Relaxed structures from a DFT study of an O vacancy holding one H in amorphous In-Ga-Zn oxide (In:Ga:Zn = 2:3:1)

They can include metastable forms and reference structures, such as a clean host or a free molecule. Learned potentials proposed many of the starting structures, and made any amorphous part.

A periodic cell (Ga36HIn24O101Zn12, charge -1), relaxed in r2SCAN:
174
Lattice="12.983 0 0 0 12.983 0 0 0 12.983" pbc="T T T"
O 12.817 4.33 0.101
Ga 8.73 4.396 0.079
O 10.175 5.599 0.059
O 2.917 11.569 0.133
In 2.078 9.594 0.223
Ga 4.802 12.065 0.153
O 5.348 10.035 0.51
Ga 4.383 2.521 0.58
Ga 9.871 8.991 0.575
O 6.546 12.347 0.617
In 7.588 1.112 0.804
H 4.383 5.215 0.773
Ga 5.842 5.931 0.901
O 0.218 12.571 0.921
Zn 1.355 3.321 1.017
Zn 7.232 10.618 1.025
Ga 11.72 5.436 1.068
O 12.461 7.137 1.106
O 4.22 0.588 1.282
O 8.767 3.05 1.359
O 11.724 2.213 1.471
O 11.241 9.776 1.565
In 2.162 12.88 1.56
O 9.352 0.219 1.92
O 6.157 7.486 1.874
O 3.117 8.819 1.917
Ga 4.948 8.825 1.929
In 2.172 6.781 1.995
O 9.149 8.053 1.973
O 0.723 9.899 1.991
Ga 10.097 1.928 2.13
Zn 12.138 11.425 2.082
O 1.633 1.769 2.301
O 1.519 4.794 2.283
O 4.356 2.876 2.391
O 6.43 4.933 2.422
Ga 12.338 8.47 2.409
O 6.889 1.634 2.805
Ga 12.797 1.626 2.81
Ga 5.148 1.127 2.919
O 11.564 5.192 2.882
O 7.819 10.663 2.914
Ga 9.106 12.021 3.307
O 12.233 0.004 3.44
In 7.755 3.512 3.379
O 3.641 6.423 3.429
Zn 7.25 6.719 3.397
O 0.793 7.607 3.409
Ga 9.387 9.13 3.437
O 2.502 11.778 3.365
In 4.66 4.612 3.503
Ga 1.729 10.068 3.512
Ga 0.208 4.651 3.59
O 5.336 12.202 3.65
O 5.243 9.324 3.7
O 9.719 2.442 3.847
O 10.259 10.721 3.909
O 8.566 5.338 3.973
O 11.159 8.232 3.967
Ga 6.341 10.734 4.048
O 0.159 2.916 4.118
Zn 2.226 2.329 4.215
In 10.299 6.312 4.217
O 4.033 1.204 4.47
O 8.42 8.09 4.645
Ga 3.747 12.337 4.616
O 0.34 10.685 4.756
O 8.558 12.895 4.825
O 6.168 3.815 4.928
In 4.231 7.829 4.887
O 2.466 9.083 4.907
O 3.368 3.763 5.035
O 5.971 6.575 5.037
O 0.708 5.496 5.186
Ga 1.156 7.401 5.214
Ga 9.719 1.293 5.266
Zn 11.582 9.841 5.256
In 12.972 12.747 5.392
O 1.511 1.147 5.68
O 11.031 5.268 5.85
O 6.89 10.642 5.789
In 5.157 2.29 6.025
O 11.104 0.432 6.129
O 2.672 6.84 6.249
Ga 2.804 4.984 6.276
In 7.1 8.222 6.252
O 0.077 8.45 6.33
O 3.448 11.635 6.274
Ga 7.53 12.275 6.301
O 8.987 2.516 6.427
Ga 6.312 5.157 6.351
O 6.489 0.782 6.571
In 1.606 10.172 6.586
Ga 10.14 3.908 6.738
Ga 12.767 4.736 6.666
O 5.041 8.549 6.745
O 10.649 10.57 6.877
O 11.839 3.186 7.118
Ga 1.807 2.095 7.241
O 4.457 5.292 7.234
O 0.436 11.73 7.233
O 1.593 3.967 7.281
O 7.344 6.378 7.327
O 3.65 1.653 7.416
O 6.331 3.429 7.505
Ga 10.562 12.315 7.56
O 8.722 12.647 7.679
Zn 4.622 10.187 7.809
Ga 3.774 12.822 7.753
O 10.439 7.817 7.861
Ga 12.272 7.771 7.88
In 7.804 1.725 8.042
O 12.915 6.057 7.982
O 7.983 9.144 7.971
O 2.758 9.297 8.106
Ga 9.788 9.524 8.099
O 9.53 4.66 8.226
In 3.961 7.365 8.213
Zn 9.071 6.49 8.256
O 5.294 11.944 8.332
O 0.839 1.446 8.639
In 11.773 2.072 8.883
Ga 0.673 12.568 8.878
O 11.632 12.91 8.936
In 5.063 4.205 9.001
O 2.586 12.216 8.972
O 12.745 9.056 9.123
O 9.607 2.038 9.305
O 5.267 9.138 9.386
Ga 7.116 9.452 9.536
O 2.229 7.019 9.71
O 6.727 1.167 9.769
In 0.668 5.394 9.812
O 4.867 6.197 9.784
O 9.918 10.26 9.753
Zn 8.774 4.154 9.852
In 1.697 9.064 9.927
Ga 6.003 12.481 9.962
O 12.505 3.682 10.062
O 6.818 4.255 10.223
O 4.231 2.831 10.305
O 8.988 6.234 10.327
O 7.228 11.142 10.328
O 0.78 11.887 10.648
In 11.678 9.79 10.84
In 6.838 6.317 10.912
O 12.208 6.465 10.918
Zn 2.843 11.767 10.881
Zn 6.131 2.516 11.026
O 7.192 8.381 11.026
Ga 9.674 1.729 11.129
O 2.214 4.661 11.11
O 3.19 9.646 11.307
O 4.705 12.326 11.282
O 11.536 1.601 11.433
In 3.362 6.347 11.432
Ga 10.416 6.585 11.417
In 9.048 11.482 11.362
Ga 2.93 3.012 11.622
O 9.202 3.424 11.598
In 5.222 9.079 11.566
Ga 12.658 3.072 11.774
O 0.529 9.238 11.778
O 11.07 11.456 11.912
O 8.719 0.489 12.005
O 10.595 8.325 11.996
In 12.554 12.854 12.015
O 1.286 2.185 12.204
O 5.086 7.095 12.3
Zn 0.177 7.371 12.313
O 7.297 5.489 12.808
O 6.125 2.357 12.906
O 2.081 7.222 12.91
O 8.676 10.209 12.934

A periodic cell (Ga36HIn24O101Zn12, charge -1), relaxed in HSE06:
174
Lattice="12.983 0 0 0 12.983 0 0 0 12.983" pbc="T T T"
O 12.81 4.302 0.117
Ga 8.729 4.388 0.085
O 10.176 5.582 0.066
O 2.934 11.559 0.149
Ga 4.805 12.067 0.145
In 2.084 9.596 0.221
O 5.363 10.022 0.491
Ga 4.401 2.525 0.58
Ga 9.888 9.022 0.584
O 6.542 12.348 0.609
In 7.587 1.102 0.801
H 4.386 5.212 0.769
Ga 5.849 5.923 0.912
O 0.244 12.564 0.89
Zn 1.384 3.328 1.016
Zn 7.239 10.621 1.013
Ga 11.725 5.424 1.066
O 12.432 7.134 1.109
O 4.221 0.592 1.277
O 8.76 3.043 1.363
O 11.701 2.19 1.498
O 11.264 9.78 1.583
In 2.171 12.88 1.555
O 9.334 0.215 1.943
O 6.157 7.477 1.872
O 3.138 8.789 1.867
Ga 4.958 8.82 1.913
In 2.192 6.791 1.994
O 9.138 8.088 1.958
O 0.744 9.887 2
Ga 10.076 1.921 2.15
Zn 12.176 11.428 2.066
O 1.634 1.762 2.286
O 1.531 4.813 2.273
O 4.354 2.878 2.388
O 6.416 4.927 2.435
Ga 12.336 8.457 2.418
O 6.878 1.643 2.79
Ga 12.806 1.625 2.806
Ga 5.145 1.128 2.916
O 11.587 5.176 2.877
O 7.785 10.676 2.912
Ga 9.08 12.005 3.315
In 7.742 3.518 3.369
O 3.65 6.423 3.428
Zn 7.24 6.725 3.415
O 0.794 7.596 3.402
Ga 9.365 9.106 3.45
O 2.487 11.796 3.372
O 12.283 12.976 3.434
In 4.653 4.608 3.505
Ga 1.702 10.099 3.538
Ga 0.235 4.654 3.584
O 5.225 9.321 3.687
O 5.318 12.203 3.652
O 9.686 2.442 3.859
O 8.582 5.345 3.92
O 10.215 10.694 3.925
O 11.136 8.197 3.967
O 0.183 2.92 4.099
Ga 6.319 10.731 4.051
Zn 2.234 2.327 4.209
In 10.328 6.261 4.207
O 4.05 1.213 4.478
O 8.356 8.11 4.642
Ga 3.738 12.351 4.617
O 0.32 10.682 4.77
O 8.553 12.895 4.827
O 6.167 3.814 4.933
In 4.226 7.833 4.879
O 2.455 9.091 4.903
O 3.366 3.779 5.024
O 5.953 6.572 5.048
O 0.686 5.505 5.186
Ga 1.153 7.401 5.208
Ga 9.703 1.294 5.275
Zn 11.554 9.845 5.251
In 12.979 12.749 5.393
O 1.507 1.147 5.672
O 6.863 10.664 5.789
O 11.021 5.252 5.861
In 5.174 2.29 6.035
O 11.102 0.417 6.099
O 2.672 6.839 6.229
Ga 2.809 4.986 6.272
In 7.083 8.209 6.269
O 0.086 8.442 6.338
O 3.441 11.64 6.267
Ga 7.525 12.283 6.299
Ga 6.297 5.157 6.353
O 9.005 2.508 6.459
O 6.508 0.8 6.583
In 1.599 10.162 6.591
Ga 12.77 4.736 6.671
O 5.03 8.539 6.748
Ga 10.146 3.903 6.775
O 10.649 10.569 6.892
O 11.843 3.192 7.14
Ga 1.813 2.097 7.227
O 4.444 5.3 7.243
O 0.451 11.729 7.226
O 1.593 3.964 7.252
O 7.352 6.37 7.311
O 3.65 1.647 7.394
O 6.319 3.444 7.509
Ga 10.568 12.322 7.545
O 8.731 12.651 7.666
Ga 3.771 12.822 7.743
Zn 4.613 10.187 7.816
O 10.442 7.821 7.866
Ga 12.272 7.766 7.88
O 12.91 6.05 7.996
O 7.978 9.135 7.976
In 7.819 1.711 8.055
O 2.744 9.29 8.11
Ga 9.781 9.522 8.102
O 9.533 4.665 8.25
In 3.946 7.365 8.206
Zn 9.069 6.492 8.267
O 5.287 11.954 8.33
O 0.844 1.45 8.621
In 11.787 2.074 8.891
Ga 0.684 12.577 8.867
O 11.644 12.925 8.908
In 5.076 4.237 9.003
O 2.59 12.219 8.961
O 12.748 9.033 9.14
O 9.623 2.033 9.317
O 5.268 9.167 9.396
Ga 7.113 9.465 9.541
O 2.224 7.021 9.711
O 6.735 1.166 9.768
In 0.647 5.401 9.832
O 4.862 6.22 9.772
O 9.916 10.239 9.759
Zn 8.772 4.17 9.876
In 1.696 9.051 9.933
Ga 6.007 12.482 9.955
O 12.521 3.671 10.073
O 6.812 4.283 10.23
O 4.238 2.864 10.289
O 8.983 6.245 10.348
O 7.251 11.159 10.307
O 0.798 11.923 10.64
In 11.669 9.761 10.837
In 6.833 6.326 10.934
O 12.2 6.457 10.945
Zn 2.85 11.774 10.87
Zn 6.125 2.525 11.016
O 7.169 8.383 11.022
Ga 9.692 1.73 11.139
O 2.215 4.675 11.095
O 3.181 9.643 11.305
O 4.711 12.326 11.276
O 11.553 1.592 11.447
In 3.353 6.353 11.425
Ga 10.409 6.586 11.441
In 9.06 11.485 11.355
Ga 2.944 3.034 11.608
O 9.195 3.415 11.607
In 5.206 9.064 11.561
Ga 12.682 3.057 11.779
O 0.534 9.247 11.779
O 11.083 11.442 11.878
O 8.746 0.483 12.012
O 10.597 8.326 12.011
In 12.552 12.833 12.002
O 1.318 2.204 12.196
O 5.076 7.085 12.285
Zn 0.173 7.385 12.33
O 7.296 5.48 12.815
O 6.133 2.341 12.897
O 2.074 7.206 12.908
O 8.7 10.237 12.934

A periodic cell (Ga36HIn24O101Zn12, charge +1), relaxed in r2SCAN:
174
Lattice="12.983 0 0 0 12.983 0 0 0 12.983" pbc="T T T"
O 8.669 10.265 0.01
O 2.904 11.69 0.018
O 0.208 4.206 0.074
Ga 8.967 4.375 0.1
In 2.059 9.759 0.216
Ga 4.79 12.144 0.187
Ga 9.855 9.006 0.59
O 5.359 9.974 0.552
In 7.668 1.061 0.694
O 0.253 12.676 0.83
Ga 6.258 6.133 0.851
Ga 12.033 5.315 1.004
Zn 7.188 10.592 1.063
O 6.435 12.401 1.065
Zn 2.023 3.555 1.192
O 12.644 7.116 1.159
O 4.179 0.564 1.368
O 11.658 2.346 1.445
Ga 5.367 3.01 1.35
O 8.741 3.042 1.384
O 11.21 9.815 1.592
In 2.162 12.938 1.562
O 3.081 8.901 1.829
O 0.713 10.021 1.934
Zn 12.171 11.495 1.934
O 9.264 0.26 1.969
O 6.175 4.653 1.983
In 2.058 6.92 1.976
O 6.278 7.548 1.957
O 9.152 8.063 1.999
Ga 4.891 8.762 1.991
O 1.642 1.858 2.214
Ga 10.097 1.936 2.161
O 3.837 3.507 2.155
O 1.403 4.985 2.357
Ga 12.315 8.527 2.393
O 6.499 1.922 2.533
Ga 12.826 1.707 2.677
Ga 5.304 0.553 2.834
O 11.531 5.113 2.772
O 7.808 10.634 2.953
O 3.722 6.686 3.209
O 12.215 0.085 3.321
Ga 9.089 11.996 3.329
In 7.797 3.559 3.377
O 2.474 11.825 3.375
O 0.831 7.91 3.455
Ga 9.395 9.139 3.468
Ga 1.666 10.089 3.521
Ga 0.126 4.616 3.607
In 4.639 4.872 3.596
O 8.46 5.489 3.61
Zn 7.223 6.99 3.574
O 5.285 9.224 3.744
O 9.628 2.459 3.859
O 5.321 12.058 3.909
In 10.291 6.259 4.04
O 11.123 8.203 3.956
O 10.225 10.726 3.986
Zn 2.322 2.38 4.083
O 0.185 2.889 4.111
Ga 6.382 10.6 4.143
O 4.127 1.24 4.261
O 8.302 8.209 4.698
O 0.286 10.722 4.729
Ga 3.588 12.461 4.709
O 6.232 3.819 4.801
O 8.437 12.941 4.773
O 5.763 6.386 4.941
In 4.146 7.872 4.946
O 2.526 9.249 4.945
O 3.42 3.827 5.049
O 0.475 5.604 5.13
Ga 1.04 7.422 5.222
Ga 9.669 1.272 5.269
Zn 11.575 9.863 5.295
In 12.972 12.789 5.272
O 1.649 1.077 5.514
O 10.862 5.246 5.756
In 5.165 2.302 5.882
O 6.934 10.612 5.887
O 11.09 0.414 6.055
O 2.597 6.827 6.105
Ga 2.798 4.998 6.333
O 0.052 8.52 6.348
Ga 7.498 12.304 6.32
O 8.908 2.499 6.393
Ga 6.279 5.175 6.362
In 7.116 8.394 6.402
O 3.457 11.729 6.365
O 6.433 0.794 6.598
Ga 12.663 4.756 6.602
In 1.615 10.227 6.589
Ga 10.036 3.909 6.714
O 5.038 8.544 6.782
O 10.636 10.58 6.92
Ga 1.817 2.079 7.084
O 11.736 3.237 7.111
O 1.499 3.949 7.133
O 7.31 6.458 7.24
O 0.466 11.808 7.173
O 3.672 1.719 7.328
O 4.364 5.387 7.347
O 6.234 3.506 7.408
Ga 10.586 12.34 7.543
O 8.737 12.695 7.643
Ga 3.861 12.916 7.809
O 12.853 6.068 7.92
O 10.432 7.836 7.865
Ga 12.264 7.81 7.893
Zn 4.599 10.211 7.873
In 7.798 1.742 8.037
O 9.261 4.643 8.128
O 2.769 9.369 8.129
Zn 9.07 6.51 8.21
O 8.013 9.117 8.154
Ga 9.817 9.544 8.177
In 4.017 7.407 8.331
O 5.328 11.934 8.39
O 0.825 1.47 8.478
Ga 0.715 12.595 8.828
In 11.791 2.101 8.862
O 11.642 12.955 8.92
In 5.015 4.172 9.006
O 2.653 12.432 9.073
O 12.768 9.041 9.154
O 9.611 2.069 9.291
O 5.251 9.083 9.451
In 0.591 5.381 9.727
O 2.285 7.062 9.689
Ga 7.082 9.417 9.683
O 6.762 1.166 9.757
O 10.017 10.283 9.809
Zn 8.848 4.105 9.861
O 4.925 6.171 9.888
In 1.721 9.099 9.948
Ga 6.1 12.461 9.989
O 12.397 3.699 10.097
O 6.822 4.197 10.181
O 4.257 2.721 10.304
O 9.075 6.212 10.299
O 7.293 11.112 10.391
O 0.734 11.661 10.492
O 2.241 4.55 10.674
In 6.942 6.212 10.855
O 12.268 6.517 10.895
In 11.781 9.845 10.884
Zn 2.947 11.807 10.877
Zn 6.122 2.485 11.008
Ga 9.704 1.691 11.104
O 7.112 8.284 11.152
Ga 2.705 2.849 11.27
O 4.842 12.377 11.343
In 3.333 6.183 11.378
Ga 10.488 6.603 11.418
O 3.232 9.636 11.352
In 9.156 11.446 11.38
O 11.516 1.582 11.48
O 1.227 1.798 11.629
O 9.135 3.344 11.611
In 5.152 8.883 11.689
Ga 12.738 2.989 11.773
O 0.582 9.204 11.825
O 8.685 0.441 11.938
In 12.715 12.886 11.861
O 10.611 8.341 12.029
O 11.163 11.5 11.983
Zn 0.276 7.339 12.304
O 5.077 6.774 12.505
H 3.129 3.289 12.819
O 7.635 5.601 12.782
O 6.198 2.362 12.874
O 2.148 7.028 12.851
O 10.466 5.471 12.968

A periodic cell (Ga36HIn24O101Zn12, charge +1), relaxed in HSE06:
174
Lattice="12.983 0 0 0 12.983 0 0 0 12.983" pbc="T T T"
O 8.701 10.315 0.028
O 0.204 4.179 0.097
Ga 8.981 4.359 0.101
O 2.968 11.738 0.057
Ga 4.771 12.37 0.116
In 2.097 9.817 0.228
Ga 9.866 9.044 0.603
O 5.41 9.787 0.562
In 7.667 1.028 0.681
O 0.294 12.649 0.801
Ga 6.266 6.081 0.856
O 6.414 12.371 0.927
Ga 12.039 5.311 1.004
Zn 7.143 10.546 1.015
Zn 2.024 3.57 1.199
O 12.642 7.106 1.165
Ga 5.349 2.961 1.342
O 4.184 0.682 1.386
O 8.738 3.026 1.377
O 11.639 2.307 1.471
O 11.249 9.809 1.598
In 2.168 12.962 1.577
O 3.086 8.846 1.77
O 0.752 10.033 1.932
Zn 12.217 11.49 1.938
O 9.237 0.248 1.978
O 6.18 4.592 1.969
In 2.063 6.922 1.975
O 6.264 7.438 2.012
O 9.127 8.1 1.976
Ga 4.891 8.663 1.993
O 1.636 1.866 2.217
Ga 10.073 1.917 2.17
O 3.84 3.507 2.159
O 1.405 5 2.375
Ga 12.309 8.506 2.398
O 6.51 1.885 2.517
Ga 12.826 1.711 2.693
O 11.535 5.091 2.767
Ga 5.269 0.596 2.885
O 7.744 10.658 2.924
O 3.733 6.687 3.193
O 12.261 0.073 3.318
In 7.785 3.556 3.349
Ga 9.041 11.966 3.318
O 2.443 11.861 3.384
O 0.825 7.925 3.454
Ga 9.365 9.099 3.478
Ga 1.643 10.115 3.539
Ga 0.128 4.612 3.606
In 4.64 4.868 3.586
O 8.476 5.47 3.626
Zn 7.216 6.951 3.623
O 5.266 9.192 3.735
O 9.597 2.445 3.861
O 11.093 8.158 3.947
O 5.272 12.05 3.869
O 10.169 10.69 3.981
Zn 2.324 2.398 4.092
O 0.193 2.893 4.113
In 10.312 6.202 4.057
Ga 6.334 10.592 4.113
O 4.134 1.25 4.303
O 8.246 8.23 4.707
O 0.254 10.717 4.729
Ga 3.567 12.468 4.715
O 6.245 3.802 4.771
O 8.438 12.925 4.772
In 4.118 7.871 4.944
O 2.534 9.296 4.941
O 5.718 6.353 4.952
O 3.436 3.848 5.057
O 0.381 5.62 5.125
Ga 0.987 7.405 5.209
Ga 9.661 1.258 5.263
Zn 11.54 9.868 5.285
In 0.002 12.782 5.269
O 1.647 1.075 5.51
O 10.829 5.234 5.794
In 5.191 2.329 5.903
O 6.889 10.635 5.859
O 11.092 0.392 6.023
O 2.56 6.817 6.019
Ga 2.805 5.014 6.34
Ga 6.295 5.2 6.348
Ga 7.489 12.305 6.305
O 8.934 2.462 6.428
In 7.091 8.435 6.414
O 0.045 8.515 6.359
O 3.465 11.732 6.359
O 6.468 0.824 6.611
Ga 12.653 4.759 6.622
In 1.603 10.205 6.593
Ga 10.029 3.891 6.75
O 5.016 8.538 6.782
O 10.642 10.568 6.938
Ga 1.827 2.088 7.069
O 11.731 3.247 7.146
O 1.487 3.95 7.084
O 7.32 6.494 7.208
O 0.479 11.799 7.16
O 3.678 1.723 7.306
O 6.185 3.589 7.377
O 4.289 5.451 7.41
Ga 10.611 12.334 7.523
O 8.752 12.661 7.624
Ga 3.87 12.926 7.783
O 12.854 6.072 7.943
O 10.431 7.843 7.894
Ga 12.262 7.816 7.91
Zn 4.571 10.223 7.866
In 7.875 1.666 8.062
O 9.216 4.633 8.131
O 2.747 9.373 8.14
Zn 9.067 6.503 8.204
O 7.991 9.163 8.15
Ga 9.802 9.546 8.191
In 4.034 7.435 8.375
O 5.334 11.947 8.372
O 0.838 1.475 8.459
Ga 0.738 12.603 8.806
In 11.822 2.098 8.872
O 11.667 12.959 8.891
In 5.031 4.23 9.006
O 2.662 12.431 9.024
O 12.777 9.024 9.191
O 9.653 2.052 9.306
O 5.234 9.102 9.455
O 2.313 7.088 9.721
Ga 7.061 9.441 9.688
O 6.795 1.173 9.753
In 0.575 5.394 9.753
O 10.003 10.256 9.832
Zn 8.849 4.114 9.879
O 4.95 6.2 9.912
In 1.733 9.101 9.974
Ga 6.094 12.481 9.968
O 12.419 3.691 10.109
O 6.827 4.22 10.184
O 4.278 2.777 10.285
O 9.087 6.212 10.314
O 7.273 11.132 10.405
O 0.798 11.719 10.498
O 2.241 4.566 10.64
Zn 2.928 11.84 10.849
In 6.958 6.217 10.88
O 12.274 6.521 10.929
In 11.763 9.789 10.906
Zn 6.13 2.508 10.993
Ga 9.748 1.692 11.119
O 7.097 8.283 11.126
Ga 2.731 2.884 11.253
O 4.79 12.508 11.279
In 3.346 6.161 11.382
Ga 10.491 6.599 11.442
O 3.243 9.665 11.365
In 9.159 11.446 11.377
O 11.559 1.57 11.484
O 1.281 1.82 11.63
O 9.165 3.338 11.612
In 5.141 8.839 11.703
Ga 12.781 2.974 11.774
O 0.607 9.227 11.847
O 8.735 0.441 11.946
O 11.18 11.48 11.938
In 12.715 12.86 11.858
O 10.608 8.336 12.052
Zn 0.31 7.356 12.323
O 5.093 6.725 12.507
H 3.175 3.361 12.795
O 7.649 5.579 12.786
O 6.184 2.31 12.863
O 2.148 6.932 12.855
O 10.472 5.459 12.977

A periodic cell (Ga36HIn24O101Zn12, charge +1), relaxed in r2SCAN:
174
Lattice="12.983 0 0 0 12.983 0 0 0 12.983" pbc="T T T"
Ga 8.992 4.383 0.119
O 8.717 10.225 0.068
O 2.879 11.726 0.058
O 0.259 4.166 0.202
Ga 4.793 12.142 0.204
In 2.022 9.846 0.265
Ga 4.966 3.645 0.485
O 5.337 9.991 0.547
Ga 9.898 8.964 0.633
In 7.571 1.1 0.83
Ga 6.356 6.26 0.902
O 6.494 12.345 0.895
O 0.236 12.673 0.916
Ga 12.059 5.341 1.064
Zn 7.186 10.557 1.052
O 12.725 7.107 1.162
Zn 1.833 3.552 1.32
O 4.18 0.49 1.431
O 8.735 3.063 1.384
O 11.618 2.338 1.482
O 3.102 8.719 1.637
O 11.29 9.773 1.577
In 2.163 12.957 1.621
O 3.71 3.451 1.831
O 6.027 4.69 1.859
O 9.278 0.251 1.985
In 2.106 6.85 1.993
O 6.353 7.664 2.027
Ga 4.888 8.791 1.971
O 0.756 10.054 2.038
Zn 12.147 11.486 2.025
O 9.239 8.008 2.059
Ga 10.046 1.951 2.206
O 1.579 1.833 2.34
Ga 12.367 8.498 2.432
O 1.378 4.984 2.546
Ga 12.748 1.69 2.74
O 6.711 1.78 2.735
O 11.485 5.183 2.803
Ga 5.229 0.788 2.883
O 7.798 10.605 2.972
In 7.652 3.576 3.293
O 3.777 6.624 3.29
Ga 9.062 11.995 3.335
O 12.178 0.069 3.402
In 4.457 4.681 3.398
O 0.873 7.884 3.481
Ga 9.414 9.143 3.504
O 2.447 11.863 3.459
O 8.397 5.467 3.562
Zn 7.221 7.01 3.631
Ga 0.02 4.653 3.718
O 5.138 9.341 3.726
Ga 1.613 10.167 3.656
O 9.572 2.494 3.89
O 5.357 12.175 3.893
O 11.172 8.225 4
O 10.25 10.74 3.955
In 10.193 6.319 4.053
Ga 6.332 10.654 4.122
Zn 2.145 2.385 4.212
O 0.051 2.904 4.16
O 4.049 1.301 4.32
Ga 3.67 12.443 4.707
O 6.07 3.964 4.777
O 8.435 8.143 4.769
O 8.465 12.892 4.832
O 0.256 10.767 4.862
O 3.301 3.84 4.999
In 4.157 7.901 4.991
O 2.489 9.264 5.016
O 5.946 6.684 5.127
O 0.487 5.63 5.217
Ga 9.627 1.289 5.268
Ga 1.054 7.46 5.264
Zn 11.54 9.86 5.34
In 12.925 12.832 5.362
O 1.515 1.185 5.679
O 10.871 5.214 5.696
In 5.193 2.323 5.883
O 6.904 10.589 5.865
O 11.052 0.469 6.107
O 2.615 6.86 6.139
Ga 2.807 5.042 6.31
Ga 7.496 12.263 6.347
Ga 6.241 5.238 6.376
In 7.08 8.304 6.418
O 0.056 8.54 6.412
O 3.446 11.766 6.373
O 8.916 2.503 6.454
O 6.423 0.769 6.607
Ga 10.078 3.89 6.677
Ga 12.651 4.809 6.667
In 1.584 10.253 6.686
O 4.992 8.539 6.893
O 10.663 10.645 6.986
O 11.808 3.218 7.112
Ga 1.865 2.186 7.16
O 1.543 4.031 7.222
O 3.703 1.741 7.32
O 4.417 5.351 7.319
O 0.541 11.931 7.266
O 6.288 3.481 7.397
O 7.334 6.401 7.392
Ga 10.589 12.41 7.599
O 8.72 12.697 7.705
Ga 3.877 12.914 7.795
O 10.413 7.899 7.899
O 12.757 6.079 7.999
Ga 12.245 7.841 7.952
Zn 4.589 10.182 7.963
In 7.769 1.723 8.051
O 7.97 9.188 8.138
O 9.584 4.681 8.189
Zn 9.118 6.508 8.243
O 2.734 9.495 8.236
Ga 9.778 9.602 8.212
O 5.317 11.926 8.435
In 4.034 7.337 8.451
O 1.076 1.729 8.816
O 11.757 0.143 8.892
In 11.743 2.241 8.938
Ga 0.762 12.664 8.93
In 5.099 4.137 9.015
O 12.766 9.058 9.223
O 2.697 12.669 9.171
O 9.587 2.067 9.364
O 5.231 9.031 9.52
O 2.269 6.997 9.603
In 0.724 5.446 9.733
Ga 7.069 9.43 9.704
O 6.609 1.25 9.759
O 10.027 10.329 9.849
Zn 8.954 4.154 9.85
H 4.572 1.704 9.96
O 4.044 2.514 10.037
O 4.903 6.026 9.99
In 1.732 8.975 10.014
Ga 6.086 12.469 10.047
O 6.914 4.235 10.118
O 12.444 3.742 10.2
Ga 2.149 2.453 10.278
O 9.13 6.181 10.346
O 2.283 4.291 10.449
O 7.293 11.135 10.41
O 0.776 11.732 10.565
In 6.962 6.253 10.894
O 12.36 6.511 10.939
Zn 2.937 11.755 10.899
In 11.772 9.795 10.962
Ga 9.702 1.666 11.183
Zn 6.839 2.6 11.161
O 7.146 8.313 11.156
O 4.792 12.404 11.35
Ga 10.578 6.575 11.423
O 3.194 9.691 11.374
In 9.135 11.446 11.454
O 11.49 1.624 11.576
O 8.907 3.278 11.63
O 1.198 1.771 11.706
In 5.087 8.832 11.71
In 3.655 5.414 11.807
Ga 12.734 3.008 11.878
O 0.599 9.124 11.903
In 12.708 12.902 11.949
O 8.614 0.459 11.975
O 11.171 11.508 11.994
O 10.605 8.302 12.051
Zn 0.508 7.202 12.32
O 5.213 6.88 12.54
O 7.713 5.655 12.824
O 6.138 2.35 12.871
O 10.564 5.348 12.911
O 2.24 6.55 12.858
